Relaxed structures: F-43m BeTe(100) on I41/amd BaCu2O2(001)

2 cells of BeTe(100) on 1 of BaCu2O2(001), with [001] along [100]; the film is strained by +0.9% and +0.9% in the plane and −0.7% along its normal. The learned potential PET-MAD placed the film on the substrate, for up to three pairs of terminations. DFT then relaxed up to 6 Å on each side of the interface, with the rest of the substrate held and the rest of the film rigid, and the same atoms of each slab alone.

The interface (8 Ba, 14 Be, 16 Cu, 16 O and 14 Te atoms), relaxed in r2SCAN+rVV10:
68
Lattice="5.6927 0 0 0 5.6927 0 0 0 51.2" pbc="T T F"
O 5.657 0.018 6.926
Ba 2.846 5.625 6.89
Cu 5.679 1.822 6.955
O 2.84 2.892 7.306
Cu 1.48 2.893 8.499
Cu 4.196 2.895 8.505
Ba 5.687 0.007 9.53
O 2.843 0.006 9.608
O 5.687 2.953 9.567
Cu 2.845 1.444 10.766
Cu 2.845 4.246 10.754
O 2.846 2.846 11.966
Ba 0 2.846 12.07
O 0 0 12.174
Cu 1.423 0 13.323
Cu 4.269 0 13.323
O 2.846 0 14.473
Ba 2.846 2.846 14.577
O 0 2.846 14.68
Cu 0 1.423 15.83
Cu 0 4.269 15.83
O 0 0 16.98
Ba 2.846 0 17.083
O 2.846 2.846 17.187
Cu 1.423 2.846 18.337
Cu 4.269 2.846 18.337
O 0 2.846 19.487
Ba 0 0 19.59
O 2.846 0 19.694
Cu 2.859 1.416 20.855
Cu 2.858 4.274 20.853
O 2.863 2.845 22.003
O 5.622 0.04 22.105
Ba 0.039 2.851 22.13
Cu 4.13 5.646 23.13
Cu 1.334 5.649 23.249
O 2.771 5.591 24.306
Ba 2.958 2.63 24.639
O 5.626 3.161 24.885
Cu 5.237 5.028 25.304
Be 0.219 2.779 26.298
Te 4.833 0.877 27.296
Te 1.974 3.874 27.536
Be 3.271 2.311 28.826
Be 0.496 5.217 28.88
Te 4.757 3.726 30.214
Te 1.927 0.897 30.269
Be 0.493 2.328 31.64
Be 3.345 5.144 31.639
Te 4.763 0.892 33.035
Te 1.917 3.739 33.035
Be 3.34 2.315 34.437
Be 0.493 5.162 34.437
Te 1.917 0.892 35.838
Te 4.763 3.739 35.838
Be 0.493 2.315 37.24
Be 3.34 5.162 37.24
Te 4.763 0.892 38.642
Te 1.917 3.739 38.642
Be 3.34 2.315 40.043
Be 0.493 5.162 40.043
Te 1.926 0.898 41.439
Te 4.755 3.732 41.437
Be 0.491 2.315 42.872
Be 3.34 5.162 42.87
Te 4.9 0.749 44.334
Be 3.342 2.32 44.257
Te 1.774 3.881 44.33

The strained slab of F-43m BeTe(100) alone (14 Be and 14 Te atoms), relaxed in r2SCAN+rVV10:
28
Lattice="5.6927 0 0 0 5.6927 0 0 0 30.24" pbc="T T F"
Te 4.629 0.743 6.625
Te 2.062 3.869 6.626
Be 0.498 2.308 6.673
Be 3.346 2.305 8.104
Be 0.498 5.152 8.104
Te 1.917 0.886 9.528
Te 4.774 3.723 9.529
Be 0.5 2.305 10.921
Be 3.347 5.152 10.918
Te 4.771 0.88 12.313
Te 1.924 3.727 12.313
Be 3.348 2.304 13.715
Be 0.501 5.15 13.715
Te 1.924 0.88 15.116
Te 4.771 3.727 15.116
Be 0.501 2.304 16.518
Be 3.348 5.15 16.518
Te 4.771 0.88 17.92
Te 1.924 3.727 17.92
Be 3.348 2.304 19.321
Be 0.501 5.15 19.321
Te 1.934 0.886 20.717
Te 4.763 3.72 20.715
Be 0.499 2.304 22.15
Be 3.348 5.15 22.148
Be 3.35 2.309 23.535
Te 4.908 0.738 23.612
Te 1.782 3.87 23.608

The interface (8 Ba, 14 Be, 16 Cu, 16 O and 14 Te atoms), relaxed in r2SCAN+rVV10:
68
Lattice="5.6927 0 0 0 5.6927 0 0 0 53.76" pbc="T T F"
O 5.657 0.018 6.989
Cu 5.679 1.822 7.018
Ba 2.846 5.625 6.953
O 2.84 2.892 7.369
Cu 1.48 2.893 8.562
Cu 4.196 2.895 8.568
Ba 5.687 0.007 9.593
O 5.687 2.953 9.63
O 2.843 0.006 9.671
Cu 2.845 1.444 10.829
Cu 2.845 4.246 10.817
O 2.846 2.846 12.029
Ba 0 2.846 12.133
O 0 0 12.236
Cu 1.423 0 13.386
Cu 4.269 0 13.386
O 2.846 0 14.536
Ba 2.846 2.846 14.639
O 0 2.846 14.743
Cu 0 1.423 15.893
Cu 0 4.269 15.893
O 0 0 17.043
Ba 2.846 0 17.146
O 2.846 2.846 17.25
Cu 1.423 2.846 18.399
Cu 4.269 2.846 18.399
O 0 2.846 19.549
Ba 0 0 19.653
O 2.846 0 19.756
Cu 2.863 1.408 20.944
Cu 2.863 4.286 20.946
O 2.874 2.846 22.092
O 0.032 0.022 22.196
Ba 0.036 2.83 22.182
Cu 1.473 5.682 23.311
Cu 4.268 5.688 23.293
O 2.877 0.015 24.444
O 5.495 3.101 24.671
Ba 2.906 2.83 24.763
Cu 5.662 4.801 25.258
Te 0.49 0.986 26.739
Be 1.324 5.399 28.519
Be 5.002 1.707 28.571
Te 3.19 0.671 29.747
Te 0.343 3.554 29.741
Be 1.802 2.149 31.156
Be 4.609 4.949 31.176
Te 0.36 0.705 32.548
Te 3.204 3.544 32.581
Be 4.629 2.125 33.963
Be 1.782 4.971 33.963
Te 3.205 0.702 35.365
Te 0.359 3.548 35.365
Be 1.782 2.125 36.767
Be 4.629 4.971 36.767
Te 0.359 0.702 38.168
Te 3.205 3.548 38.168
Be 4.629 2.125 39.57
Be 1.782 4.971 39.57
Te 3.205 0.702 40.971
Te 0.359 3.548 40.971
Be 1.758 2.146 42.366
Be 4.648 4.95 42.366
Te 0.357 0.702 43.783
Te 3.202 3.548 43.781
Be 4.231 1.732 45.015
Be 2.173 5.364 45.016
Te 3.193 0.711 46.767

The strained slab of F-43m BeTe(100) alone (14 Be and 14 Te atoms), relaxed in r2SCAN+rVV10:
28
Lattice="5.6927 0 0 0 5.6927 0 0 0 33.6" pbc="T T F"
Te 0.381 0.705 6.791
Be 5.034 1.746 8.527
Be 1.421 5.358 8.527
Te 3.227 0.706 9.78
Te 0.381 3.552 9.78
Be 1.822 2.146 11.202
Be 4.631 4.956 11.202
Te 0.379 0.706 12.584
Te 3.226 3.552 12.605
Be 4.648 2.127 13.99
Be 1.801 4.974 13.99
Te 3.225 0.704 15.391
Te 0.378 3.551 15.391
Be 1.801 2.127 16.793
Be 4.648 4.974 16.793
Te 0.378 0.704 18.195
Te 3.225 3.551 18.195
Be 4.648 2.127 19.596
Be 1.801 4.974 19.596
Te 3.225 0.704 20.998
Te 0.378 3.551 20.998
Be 1.778 2.148 22.392
Be 4.667 4.953 22.393
Te 0.376 0.705 23.809
Te 3.221 3.551 23.807
Be 4.25 1.735 25.041
Be 2.192 5.367 25.043
Te 3.212 0.713 26.794
